Relaxed structures from a DFT study of Al on Si's site at the Si core of the basal 30° Shockley partial in SiC (P63mc)

They can include metastable forms and reference structures, such as a clean host or a free molecule. Learned potentials proposed many of the starting structures, and made any amorphous part.

The defect in the perfect supercell (AlC448Si447, charge +1), relaxed in r2SCAN:
896
Lattice="18.6574 -20.1532 -1.5388 18.6574 20.1532 1.5388 0 0 12.3107" pbc="T T T"
Si 17.777 -17.624 -0.008
C 17.765 -15.725 0.009
Si 15.992 -15.111 0
Si 21.323 -15.11 0
C 15.99 -13.222 0
C 21.324 -13.222 0.003
Si 14.215 -12.594 -0.001
Si 19.545 -12.593 -0.001
Si 24.875 -12.596 0.001
C 14.214 -10.699 0
C 19.546 -10.699 0
C 24.876 -10.701 0.001
Si 10.661 -10.078 0.001
Si 15.992 -10.076 0.001
Si 21.323 -10.076 0.001
Si 26.653 -10.078 0.001
C 10.661 -8.189 0
C 15.992 -8.188 0
C 21.323 -8.188 0
C 26.653 -8.189 0
Si 7.108 -7.559 0.001
Si 12.438 -7.558 0.001
Si 17.769 -7.557 0.001
Si 23.1 -7.557 0
Si 28.431 -7.559 0
C 7.108 -5.665 0.001
C 12.438 -5.663 0.001
C 17.769 -5.663 0
C 23.1 -5.663 -0.001
C 28.43 -5.664 -0.002
Si 5.329 -5.041 0
Si 10.66 -5.04 0.001
Si 15.992 -5.039 0
Si 21.323 -5.039 -0.001
Si 26.654 -5.04 -0.002
Si 31.985 -5.041 -0.003
C 5.332 -3.153 0.002
C 10.661 -3.151 0.002
C 15.992 -3.151 0.001
C 21.323 -3.151 -0.001
C 26.654 -3.151 -0.002
C 31.984 -3.152 -0.002
Si 3.55 -2.521 0.001
Si 8.884 -2.52 0.002
Si 14.215 -2.52 0.001
Si 19.546 -2.52 0
Si 24.877 -2.52 -0.002
Si 30.208 -2.52 -0.003
C 35.446 -0.66 -0.004
C 3.553 -0.628 0.004
C 8.885 -0.626 0.003
C 14.215 -0.626 0.002
C 19.546 -0.626 0
C 24.877 -0.626 -0.001
C 30.205 -0.626 -0.002
Al 0.004 -0.005 0.007
Si 5.327 -0.002 0.006
Si 10.662 -0.002 0.003
Si 15.992 -0.002 0.001
Si 21.323 -0.001 0
Si 26.654 -0.001 -0.001
C 18.657 -18.266 1.538
Si 20.433 -17.635 1.539
C 15.103 -15.739 1.539
C 20.434 -15.737 1.539
Si 18.655 -15.11 1.539
C 13.327 -13.226 1.538
C 18.659 -13.222 1.541
C 23.988 -13.226 1.54
Si 16.881 -12.594 1.538
Si 22.211 -12.593 1.54
C 11.55 -10.701 1.539
C 16.88 -10.699 1.539
C 22.212 -10.699 1.54
Si 13.327 -10.077 1.54
Si 18.658 -10.076 1.54
Si 23.988 -10.077 1.54
C 7.996 -8.19 1.539
C 13.326 -8.189 1.539
C 18.657 -8.187 1.539
C 23.988 -8.188 1.539
C 29.319 -8.19 1.538
Si 9.773 -7.559 1.54
Si 15.104 -7.557 1.54
Si 20.434 -7.557 1.539
Si 25.765 -7.558 1.539
C 9.773 -5.664 1.54
C 15.103 -5.663 1.539
C 20.434 -5.662 1.538
C 25.765 -5.664 1.538
C 31.095 -5.665 1.537
Si 7.995 -5.04 1.54
Si 13.326 -5.039 1.539
Si 18.657 -5.039 1.538
Si 23.988 -5.039 1.537
Si 29.319 -5.04 1.536
C 7.997 -3.152 1.541
C 13.327 -3.151 1.54
C 18.657 -3.151 1.539
C 23.988 -3.151 1.538
C 29.319 -3.152 1.537
Si 6.218 -2.52 1.541
Si 11.55 -2.52 1.54
Si 16.881 -2.52 1.539
Si 22.211 -2.52 1.538
Si 27.542 -2.52 1.536
Si 32.872 -2.519 1.536
C 6.221 -0.626 1.543
C 11.55 -0.626 1.541
C 16.881 -0.626 1.54
C 22.212 -0.626 1.538
C 27.542 -0.626 1.537
C 32.859 -0.626 1.545
Si 7.996 -0.002 1.542
Si 13.327 -0.002 1.541
Si 18.658 -0.002 1.539
Si 23.989 -0.001 1.538
Si 29.32 0 1.538
Si 34.649 -0.005 1.532
C 2.664 1.887 1.541
C 7.996 1.887 1.541
C 13.326 1.886 1.54
C 18.657 1.886 1.539
C 23.988 1.887 1.538
C 29.319 1.887 1.537
C 34.65 1.888 1.537
Si 4.438 2.518 1.543
Si 9.773 2.518 1.541
Si 15.104 2.518 1.54
Si 20.434 2.518 1.539
Si 25.765 2.519 1.538
Si 31.098 2.519 1.537
C 4.443 4.414 1.541
C 9.772 4.412 1.54
C 15.103 4.412 1.539
C 20.434 4.412 1.538
C 25.765 4.412 1.538
C 31.096 4.414 1.537
Si 7.995 5.037 1.54
Si 13.326 5.036 1.539
Si 18.657 5.036 1.538
Si 23.988 5.036 1.537
Si 29.32 5.037 1.537
C 7.996 6.926 1.54
C 13.326 6.924 1.539
C 18.657 6.923 1.539
C 23.988 6.924 1.538
C 29.319 6.926 1.538
Si 11.549 7.556 1.539
Si 16.88 7.555 1.538
Si 22.211 7.555 1.538
Si 27.542 7.556 1.538
C 16.88 9.449 1.539
C 22.211 9.449 1.539
C 11.55 9.45 1.539
C 27.542 9.451 1.539
Si 13.327 10.074 1.539
Si 18.658 10.073 1.539
Si 23.988 10.073 1.539
C 13.326 11.961 1.538
C 18.657 11.96 1.538
C 23.988 11.961 1.539
Si 15.104 12.593 1.538
Si 20.434 12.594 1.54
C 15.103 14.485 1.537
C 20.434 14.486 1.539
Si 18.656 15.121 1.537
C 18.658 17.008 1.54
Si 16.865 17.64 1.533
C 0.932 -0.658 1.614
Si 2.661 -0.009 1.556
Si 17.772 -17.634 3.076
C 17.769 -15.738 3.078
Si 15.992 -15.115 3.076
Si 21.321 -15.115 3.077
C 15.992 -13.226 3.077
C 21.323 -13.225 3.079
Si 14.215 -12.595 3.076
Si 19.546 -12.593 3.078
Si 24.876 -12.596 3.078
C 14.215 -10.701 3.078
C 19.546 -10.699 3.078
C 24.877 -10.701 3.078
Si 10.662 -10.078 3.078
Si 15.992 -10.076 3.078
Si 21.323 -10.076 3.079
Si 26.654 -10.078 3.078
C 10.661 -8.19 3.078
C 15.992 -8.188 3.078
C 21.323 -8.187 3.078
C 26.653 -8.189 3.077
Si 7.108 -7.559 3.079
Si 12.438 -7.558 3.079
Si 17.769 -7.557 3.078
Si 23.1 -7.557 3.078
Si 28.43 -7.559 3.077
C 7.108 -5.665 3.079
C 12.438 -5.663 3.078
C 17.769 -5.662 3.078
C 23.1 -5.663 3.077
C 28.43 -5.664 3.076
Si 5.33 -5.04 3.078
Si 10.661 -5.04 3.078
Si 15.992 -5.039 3.078
Si 21.323 -5.039 3.077
Si 26.654 -5.04 3.076
Si 31.984 -5.041 3.075
C 5.333 -3.153 3.081
C 10.662 -3.152 3.079
C 15.992 -3.151 3.078
C 21.323 -3.151 3.077
C 26.654 -3.151 3.076
C 31.983 -3.154 3.077
Si 3.555 -2.518 3.078
Si 8.884 -2.52 3.079
Si 14.215 -2.52 3.078
Si 19.546 -2.52 3.077
Si 24.877 -2.52 3.076
Si 30.206 -2.52 3.075
C 3.572 -0.625 3.089
C 8.886 -0.626 3.081
C 14.215 -0.626 3.079
C 19.546 -0.626 3.078
C 24.877 -0.626 3.077
C 30.203 -0.626 3.078
C 35.539 -0.628 3.076
Si 0.014 -0.008 3.079
Si 5.337 -0.001 3.086
Si 10.662 -0.002 3.08
Si 15.992 -0.002 3.079
Si 21.323 -0.001 3.078
Si 26.654 -0.001 3.077
Si 31.982 0.001 3.081
C 5.332 1.888 3.081
C 10.661 1.887 3.079
C 15.992 1.886 3.078
C 21.323 1.887 3.077
C 26.654 1.887 3.076
C 31.983 1.888 3.077
Si 7.108 2.519 3.081
Si 12.438 2.518 3.079
Si 17.769 2.518 3.078
Si 23.1 2.518 3.077
Si 28.431 2.519 3.076
Si 33.765 2.519 3.075
C 7.108 4.413 3.08
C 12.438 4.412 3.078
C 17.768 4.412 3.078
C 23.1 4.412 3.077
C 28.431 4.413 3.076
Si 5.329 5.038 3.079
Si 10.66 5.037 3.078
Si 15.992 5.036 3.077
Si 21.323 5.036 3.077
Si 26.654 5.037 3.076
Si 31.985 5.038 3.076
C 10.661 6.925 3.079
C 15.992 6.924 3.078
C 21.323 6.924 3.077
C 26.654 6.925 3.077
Si 8.884 7.557 3.078
Si 14.215 7.555 3.078
Si 19.546 7.555 3.077
Si 24.877 7.556 3.077
Si 30.207 7.557 3.077
C 14.215 9.449 3.078
C 19.546 9.448 3.078
C 24.877 9.45 3.078
C 8.884 9.451 3.078
Si 10.662 10.075 3.078
Si 15.993 10.073 3.078
Si 21.323 10.073 3.078
Si 26.653 10.074 3.078
C 15.992 11.961 3.077
C 21.323 11.961 3.078
Si 12.439 12.594 3.077
Si 17.77 12.594 3.077
Si 23.1 12.592 3.079
C 17.769 14.486 3.077
C 23.101 14.485 3.079
Si 15.992 15.11 3.076
Si 21.323 15.111 3.077
C 15.989 16.991 3.081
C 21.329 16.992 3.08
Si 19.551 17.643 3.087
C 18.656 -18.264 4.616
Si 20.434 -17.635 4.619
C 15.104 -15.739 4.615
C 20.434 -15.739 4.618
Si 18.656 -15.115 4.616
C 13.327 -13.227 4.616
C 18.658 -13.225 4.617
C 23.988 -13.227 4.618
Si 16.881 -12.595 4.616
Si 22.211 -12.595 4.617
C 11.55 -10.702 4.617
C 16.881 -10.7 4.617
C 22.212 -10.7 4.617
Si 13.327 -10.077 4.617
Si 18.658 -10.076 4.617
Si 23.988 -10.077 4.617
C 7.996 -8.19 4.617
C 13.326 -8.189 4.617
C 18.657 -8.187 4.617
C 23.988 -8.188 4.616
C 29.318 -8.19 4.616
Si 9.773 -7.559 4.618
Si 15.104 -7.557 4.617
Si 20.434 -7.557 4.617
Si 25.765 -7.558 4.616
C 9.773 -5.664 4.618
C 15.103 -5.663 4.617
C 20.434 -5.662 4.616
C 25.765 -5.664 4.615
C 31.095 -5.666 4.615
Si 7.995 -5.04 4.617
Si 13.326 -5.039 4.617
Si 18.657 -5.039 4.616
Si 23.988 -5.039 4.615
Si 29.319 -5.041 4.614
C 7.997 -3.152 4.619
C 13.327 -3.151 4.618
C 18.657 -3.151 4.617
C 23.988 -3.151 4.615
C 29.318 -3.152 4.615
Si 6.22 -2.52 4.618
Si 11.55 -2.52 4.618
Si 16.881 -2.52 4.617
Si 22.211 -2.52 4.615
Si 27.541 -2.52 4.614
Si 32.872 -2.52 4.613
C 0.887 -0.625 4.63
C 6.226 -0.626 4.623
C 11.551 -0.626 4.619
C 16.881 -0.625 4.617
C 22.212 -0.626 4.616
C 27.541 -0.626 4.615
C 32.871 -0.626 4.615
Si 2.666 -0.003 4.621
Si 7.999 -0.001 4.622
Si 13.327 -0.002 4.619
Si 18.658 -0.002 4.617
Si 23.988 -0.001 4.616
Si 29.318 0 4.617
Si 34.653 -0.002 4.614
C 2.665 1.887 4.619
C 7.997 1.887 4.619
C 13.326 1.886 4.618
C 18.657 1.886 4.617
C 23.988 1.887 4.615
C 29.319 1.888 4.615
C 34.65 1.887 4.614
Si 4.442 2.518 4.619
Si 9.773 2.519 4.619
Si 15.104 2.518 4.618
Si 20.434 2.518 4.616
Si 25.765 2.519 4.615
Si 31.097 2.52 4.616
C 4.442 4.413 4.618
C 9.773 4.413 4.618
C 15.103 4.412 4.617
C 20.434 4.412 4.616
C 25.765 4.413 4.615
C 31.095 4.414 4.615
Si 7.995 5.037 4.618
Si 13.326 5.036 4.617
Si 18.657 5.036 4.616
Si 23.988 5.036 4.615
Si 29.319 5.038 4.614
C 7.996 6.926 4.618
C 13.326 6.924 4.617
C 18.657 6.923 4.616
C 23.988 6.924 4.616
C 29.319 6.926 4.616
Si 11.549 7.556 4.617
Si 16.88 7.555 4.616
Si 22.211 7.555 4.616
Si 27.542 7.557 4.615
C 11.549 9.45 4.617
C 16.881 9.449 4.616
C 22.211 9.449 4.617
C 27.542 9.451 4.617
Si 13.327 10.073 4.617
Si 18.658 10.073 4.617
Si 23.988 10.074 4.617
C 13.326 11.961 4.616
C 18.657 11.961 4.616
C 23.988 11.962 4.617
Si 15.104 12.592 4.617
Si 20.435 12.593 4.617
C 15.102 14.484 4.616
C 20.434 14.485 4.617
Si 18.655 15.111 4.616
C 18.655 16.991 4.621
Si 16.881 17.632 4.612
Si 17.771 -17.634 6.159
C 17.769 -15.738 6.154
Si 15.992 -15.115 6.154
Si 21.32 -15.115 6.157
C 15.992 -13.226 6.155
C 21.323 -13.226 6.156
Si 14.215 -12.595 6.154
Si 19.546 -12.593 6.155
Si 24.876 -12.596 6.156
C 14.215 -10.701 6.155
C 19.546 -10.699 6.155
C 24.877 -10.701 6.156
Si 10.662 -10.078 6.156
Si 15.992 -10.076 6.156
Si 21.323 -10.076 6.156
Si 26.654 -10.078 6.156
C 10.661 -8.19 6.156
C 15.992 -8.188 6.155
C 21.323 -8.187 6.155
C 26.653 -8.19 6.155
Si 7.107 -7.559 6.156
Si 12.438 -7.558 6.156
Si 17.769 -7.557 6.156
Si 23.1 -7.557 6.155
Si 28.43 -7.559 6.155
C 7.107 -5.665 6.156
C 12.438 -5.663 6.156
C 17.769 -5.662 6.155
C 23.1 -5.663 6.154
C 28.43 -5.665 6.154
Si 5.329 -5.04 6.156
Si 10.661 -5.04 6.156
Si 15.992 -5.039 6.155
Si 21.323 -5.039 6.154
Si 26.653 -5.04 6.153
Si 31.984 -5.041 6.152
C 5.331 -3.152 6.157
C 10.662 -3.152 6.157
C 15.992 -3.151 6.156
C 21.323 -3.151 6.155
C 26.653 -3.152 6.154
C 31.983 -3.153 6.153
Si 3.552 -2.519 6.156
Si 8.885 -2.52 6.157
Si 14.215 -2.52 6.156
Si 19.546 -2.52 6.155
Si 24.876 -2.52 6.154
Si 30.207 -2.52 6.152
C 3.557 -0.626 6.159
C 8.888 -0.626 6.159
C 14.215 -0.626 6.157
C 19.546 -0.626 6.155
C 24.876 -0.626 6.154
C 30.206 -0.626 6.153
C 35.536 -0.627 6.154
Si 0 0 6.157
Si 5.332 -0.001 6.16
Si 10.663 -0.001 6.159
Si 15.992 -0.002 6.157
Si 21.323 -0.001 6.155
Si 26.653 -0.001 6.154
Si 31.986 -0.001 6.154
C 5.331 1.887 6.158
C 10.662 1.887 6.157
C 15.992 1.886 6.156
C 21.323 1.887 6.155
C 26.653 1.887 6.154
C 31.984 1.888 6.153
Si 7.107 2.519 6.158
Si 12.439 2.518 6.157
Si 17.769 2.518 6.156
Si 23.1 2.518 6.155
Si 28.43 2.519 6.154
Si 33.764 2.519 6.155
C 7.107 4.413 6.157
C 12.438 4.412 6.156
C 17.768 4.412 6.155
C 23.1 4.412 6.154
C 28.43 4.413 6.154
Si 5.329 5.038 6.156
Si 10.661 5.037 6.156
Si 15.992 5.036 6.155
Si 21.323 5.036 6.154
Si 26.653 5.037 6.154
Si 31.985 5.038 6.153
C 10.661 6.925 6.156
C 15.992 6.924 6.155
C 21.323 6.924 6.155
C 26.654 6.925 6.155
Si 8.884 7.557 6.156
Si 14.215 7.555 6.155
Si 19.546 7.555 6.155
Si 24.876 7.556 6.154
Si 30.207 7.557 6.154
C 14.215 9.449 6.155
C 19.546 9.449 6.155
C 24.877 9.45 6.156
C 8.884 9.451 6.156
Si 10.662 10.075 6.156
Si 15.992 10.072 6.156
Si 21.323 10.073 6.156
Si 26.653 10.075 6.156
C 15.992 11.96 6.155
C 21.323 11.961 6.156
Si 12.438 12.593 6.155
Si 17.769 12.592 6.156
Si 23.099 12.594 6.156
C 17.767 14.483 6.155
C 23.099 14.488 6.156
Si 15.991 15.111 6.153
Si 21.321 15.114 6.155
C 15.991 16.999 6.154
C 21.323 17.001 6.157
Si 19.543 17.635 6.154
C 18.656 -18.265 7.694
Si 20.432 -17.634 7.7
C 15.102 -15.739 7.692
C 20.434 -15.737 7.696
Si 18.655 -15.111 7.693
C 13.326 -13.226 7.694
C 18.659 -13.222 7.693
C 23.988 -13.227 7.695
Si 16.88 -12.594 7.693
Si 22.211 -12.593 7.694
C 11.55 -10.701 7.694
C 16.88 -10.699 7.694
C 22.212 -10.699 7.694
Si 13.327 -10.077 7.695
Si 18.658 -10.076 7.695
Si 23.988 -10.077 7.695
C 7.996 -8.19 7.695
C 13.326 -8.188 7.694
C 18.657 -8.187 7.694
C 23.988 -8.188 7.694
C 29.318 -8.191 7.693
Si 9.773 -7.559 7.695
Si 15.104 -7.557 7.695
Si 20.434 -7.557 7.694
Si 25.765 -7.558 7.694
C 9.772 -5.664 7.695
C 15.103 -5.663 7.695
C 20.434 -5.662 7.694
C 25.765 -5.664 7.693
C 31.095 -5.666 7.692
Si 7.995 -5.04 7.695
Si 13.326 -5.039 7.694
Si 18.657 -5.039 7.694
Si 23.988 -5.039 7.693
Si 29.319 -5.041 7.691
C 7.997 -3.152 7.696
C 13.327 -3.151 7.696
C 18.658 -3.151 7.694
C 23.988 -3.151 7.693
C 29.318 -3.152 7.691
Si 6.219 -2.52 7.695
Si 11.55 -2.52 7.695
Si 16.881 -2.52 7.694
Si 22.211 -2.52 7.693
Si 27.541 -2.52 7.691
Si 32.872 -2.521 7.691
C 0.887 -0.626 7.682
C 6.224 -0.626 7.696
C 11.551 -0.626 7.697
C 16.881 -0.625 7.695
C 22.212 -0.626 7.694
C 27.54 -0.626 7.692
C 32.87 -0.626 7.691
Si 2.665 -0.002 7.699
Si 7.999 -0.001 7.698
Si 13.327 -0.002 7.697
Si 18.658 -0.002 7.695
Si 23.988 -0.001 7.694
Si 29.317 -0.001 7.691
Si 34.652 -0.002 7.696
C 2.664 1.887 7.696
C 7.996 1.887 7.697
C 13.326 1.886 7.696
C 18.657 1.886 7.694
C 23.988 1.887 7.693
C 29.318 1.888 7.691
C 34.649 1.887 7.693
Si 4.441 2.519 7.698
Si 9.773 2.519 7.697
Si 15.104 2.518 7.695
Si 20.434 2.518 7.694
Si 25.765 2.519 7.693
Si 31.097 2.52 7.693
C 4.442 4.413 7.696
C 9.773 4.413 7.695
C 15.103 4.412 7.695
C 20.434 4.412 7.694
C 25.765 4.412 7.693
C 31.095 4.414 7.692
Si 7.995 5.037 7.695
Si 13.326 5.036 7.694
Si 18.657 5.036 7.694
Si 23.988 5.036 7.693
Si 29.319 5.038 7.692
C 7.996 6.926 7.695
C 13.326 6.924 7.695
C 18.657 6.923 7.694
C 23.988 6.924 7.694
C 29.319 6.926 7.693
Si 11.549 7.556 7.695
Si 16.88 7.555 7.694
Si 22.211 7.555 7.694
Si 27.542 7.557 7.693
C 11.549 9.45 7.694
C 16.881 9.448 7.694
C 22.211 9.449 7.694
C 27.542 9.451 7.694
Si 13.327 10.073 7.694
Si 18.658 10.072 7.694
Si 23.988 10.074 7.695
C 13.326 11.961 7.693
C 18.658 11.96 7.694
C 23.988 11.962 7.695
Si 15.104 12.592 7.694
Si 20.434 12.593 7.695
C 15.102 14.486 7.692
C 20.433 14.487 7.694
Si 18.655 15.111 7.693
C 18.656 16.998 7.694
Si 16.879 17.633 7.691
Si 17.775 -17.624 9.244
C 17.764 -15.725 9.224
Si 15.992 -15.111 9.23
Si 21.323 -15.111 9.234
C 15.99 -13.222 9.233
C 21.324 -13.222 9.232
Si 14.215 -12.594 9.232
Si 19.545 -12.594 9.233
Si 24.875 -12.596 9.233
C 14.214 -10.699 9.233
C 19.546 -10.699 9.233
C 24.876 -10.701 9.233
Si 10.661 -10.078 9.234
Si 15.992 -10.076 9.234
Si 21.323 -10.076 9.234
Si 26.653 -10.078 9.234
C 10.661 -8.189 9.233
C 15.992 -8.188 9.233
C 21.323 -8.188 9.233
C 26.653 -8.189 9.232
Si 7.107 -7.559 9.234
Si 12.438 -7.558 9.234
Si 17.769 -7.557 9.233
Si 23.1 -7.557 9.233
Si 28.431 -7.559 9.233
C 7.107 -5.665 9.234
C 12.438 -5.663 9.234
C 17.769 -5.663 9.233
C 23.1 -5.663 9.232
C 28.43 -5.664 9.231
Si 5.329 -5.041 9.234
Si 10.66 -5.04 9.233
Si 15.992 -5.039 9.233
Si 21.323 -5.039 9.232
Si 26.654 -5.04 9.231
Si 31.984 -5.042 9.23
C 5.332 -3.153 9.235
C 10.661 -3.151 9.235
C 15.992 -3.151 9.234
C 21.323 -3.151 9.232
C 26.654 -3.151 9.231
C 31.982 -3.154 9.229
Si 3.553 -2.518 9.234
Si 8.884 -2.52 9.234
Si 14.215 -2.52 9.234
Si 19.546 -2.52 9.233
Si 24.877 -2.52 9.231
Si 30.206 -2.52 9.229
C 3.568 -0.626 9.229
C 8.885 -0.626 9.236
C 14.216 -0.626 9.235
C 19.546 -0.626 9.233
C 24.877 -0.626 9.232
C 30.201 -0.626 9.228
C 35.536 -0.63 9.231
Si 0.01 -0.007 9.236
Si 5.336 0 9.236
Si 10.662 -0.002 9.236
Si 15.992 -0.002 9.234
Si 21.323 -0.001 9.233
Si 26.654 -0.001 9.232
Si 31.979 0 9.228
C 5.331 1.888 9.236
C 10.661 1.887 9.235
C 15.992 1.886 9.234
C 21.323 1.886 9.232
C 26.654 1.887 9.231
C 31.983 1.888 9.229
Si 7.107 2.519 9.236
Si 12.438 2.518 9.235
Si 17.769 2.518 9.234
Si 23.1 2.518 9.233
Si 28.431 2.519 9.232
Si 33.764 2.518 9.235
C 7.108 4.413 9.234
C 12.438 4.412 9.234
C 17.768 4.412 9.233
C 23.1 4.412 9.232
C 28.431 4.413 9.232
Si 5.329 5.038 9.234
Si 10.66 5.037 9.234
Si 15.992 5.036 9.233
Si 21.323 5.036 9.232
Si 26.654 5.037 9.231
Si 31.985 5.038 9.231
C 10.661 6.925 9.234
C 15.992 6.924 9.233
C 21.323 6.924 9.233
C 26.654 6.925 9.232
Si 8.884 7.557 9.233
Si 14.215 7.555 9.233
Si 19.546 7.555 9.232
Si 24.876 7.556 9.232
Si 30.207 7.557 9.232
C 14.215 9.449 9.233
C 19.546 9.448 9.233
C 24.877 9.45 9.233
C 8.884 9.451 9.233
Si 10.661 10.074 9.233
Si 15.992 10.072 9.233
Si 21.323 10.073 9.233
Si 26.653 10.075 9.234
C 15.991 11.959 9.232
C 21.323 11.961 9.233
Si 12.438 12.593 9.232
Si 17.768 12.591 9.232
Si 23.099 12.594 9.234
C 17.767 14.483 9.231
C 23.099 14.488 9.234
Si 15.991 15.111 9.23
Si 21.32 15.113 9.233
C 15.99 16.998 9.23
C 21.322 17.001 9.235
Si 19.542 17.634 9.231
C 0.931 -0.66 10.694
C 18.656 -18.182 10.771
Si 20.423 -17.624 10.776
C 15.105 -15.737 10.771
C 20.444 -15.725 10.773
Si 18.656 -15.117 10.771
C 13.326 -13.226 10.771
C 18.658 -13.224 10.772
C 23.988 -13.227 10.773
Si 16.881 -12.594 10.771
Si 22.21 -12.594 10.772
C 11.549 -10.701 10.772
C 16.88 -10.699 10.772
C 22.211 -10.699 10.772
Si 13.326 -10.076 10.772
Si 18.658 -10.076 10.773
Si 23.988 -10.077 10.773
C 7.996 -8.19 10.772
C 13.326 -8.188 10.772
C 18.657 -8.187 10.772
C 23.988 -8.188 10.772
C 29.319 -8.19 10.771
Si 9.773 -7.559 10.773
Si 15.104 -7.557 10.773
Si 20.434 -7.557 10.772
Si 25.765 -7.558 10.772
C 9.772 -5.664 10.773
C 15.103 -5.663 10.772
C 20.434 -5.662 10.771
C 25.765 -5.664 10.771
C 31.095 -5.665 10.77
Si 7.995 -5.04 10.772
Si 13.326 -5.039 10.772
Si 18.657 -5.039 10.771
Si 23.988 -5.039 10.77
Si 29.319 -5.04 10.769
C 7.996 -3.152 10.774
C 13.326 -3.151 10.773
C 18.657 -3.151 10.772
C 23.988 -3.151 10.771
C 29.319 -3.152 10.77
Si 6.218 -2.52 10.773
Si 11.55 -2.52 10.773
Si 16.881 -2.52 10.772
Si 22.211 -2.52 10.771
Si 27.542 -2.52 10.77
Si 32.871 -2.519 10.766
C 6.221 -0.626 10.776
C 11.55 -0.626 10.774
C 16.881 -0.626 10.773
C 22.212 -0.626 10.771
C 27.541 -0.626 10.77
C 32.855 -0.626 10.759
Si 2.66 -0.006 10.771
Si 7.996 -0.001 10.776
Si 13.327 -0.002 10.774
Si 18.658 -0.002 10.773
Si 23.989 -0.001 10.771
Si 29.319 -0.001 10.77
Si 34.644 -0.006 10.779
C 2.664 1.888 10.774
C 7.995 1.887 10.774
C 13.326 1.886 10.773
C 18.657 1.886 10.772
C 23.988 1.887 10.771
C 29.319 1.887 10.77
C 34.649 1.888 10.77
Si 4.438 2.519 10.776
Si 9.773 2.518 10.775
Si 15.104 2.518 10.773
Si 20.434 2.518 10.772
Si 25.765 2.518 10.771
Si 31.098 2.519 10.771
C 4.443 4.414 10.773
C 9.772 4.413 10.773
C 15.103 4.412 10.772
C 20.434 4.412 10.771
C 25.765 4.412 10.771
C 31.096 4.413 10.77
Si 7.995 5.037 10.773
Si 13.326 5.036 10.772
Si 18.657 5.036 10.771
Si 23.988 5.036 10.77
Si 29.32 5.037 10.77
C 7.996 6.926 10.773
C 13.326 6.924 10.772
C 18.657 6.923 10.772
C 23.988 6.924 10.771
C 29.319 6.926 10.771
Si 11.549 7.556 10.772
Si 16.88 7.555 10.771
Si 22.211 7.555 10.771
Si 27.542 7.556 10.771
C 11.549 9.45 10.772
C 16.88 9.448 10.772
C 22.211 9.449 10.772
C 27.542 9.451 10.772
Si 13.327 10.073 10.772
Si 18.658 10.073 10.772
Si 23.988 10.074 10.772
C 13.326 11.961 10.771
C 18.657 11.96 10.771
C 23.988 11.962 10.772
Si 15.104 12.592 10.771
Si 20.434 12.593 10.772
C 15.102 14.484 10.768
C 20.434 14.485 10.772
Si 18.654 15.11 10.769
C 18.654 16.99 10.767
Si 16.879 17.63 10.769
Si 31.986 -0.001 12.309
C 5.329 1.887 12.313
C 10.661 1.887 12.313
C 15.992 1.886 12.311
C 21.323 1.886 12.31
C 26.654 1.887 12.309
C 31.984 1.888 12.309
Si 7.106 2.518 12.314
Si 12.438 2.518 12.312
Si 17.769 2.518 12.311
Si 23.1 2.518 12.31
Si 28.431 2.519 12.309
Si 33.766 2.519 12.31
C 7.107 4.413 12.312
C 12.438 4.412 12.312
C 17.768 4.412 12.311
C 23.1 4.412 12.31
C 28.431 4.413 12.309
Si 5.329 5.038 12.312
Si 10.66 5.037 12.311
Si 15.991 5.036 12.31
Si 21.323 5.036 12.31
Si 26.654 5.037 12.309
Si 31.986 5.038 12.309
C 10.661 6.925 12.312
C 15.992 6.924 12.311
C 21.323 6.924 12.31
C 26.654 6.925 12.31
Si 8.884 7.557 12.311
Si 14.215 7.555 12.311
Si 19.546 7.555 12.31
Si 24.877 7.556 12.31
Si 30.207 7.557 12.31
C 14.215 9.449 12.311
C 19.546 9.448 12.311
C 24.877 9.45 12.311
C 8.884 9.451 12.311
Si 10.661 10.075 12.311
Si 15.992 10.073 12.311
Si 21.323 10.073 12.311
Si 26.653 10.074 12.311
C 15.992 11.961 12.31
C 21.323 11.961 12.311
Si 12.439 12.594 12.31
Si 17.77 12.593 12.311
Si 23.1 12.592 12.312
C 17.768 14.486 12.31
C 23.101 14.485 12.312
Si 15.991 15.109 12.306
Si 21.322 15.111 12.311
C 15.988 16.99 12.304
C 21.328 16.992 12.312
Si 19.548 17.64 12.296
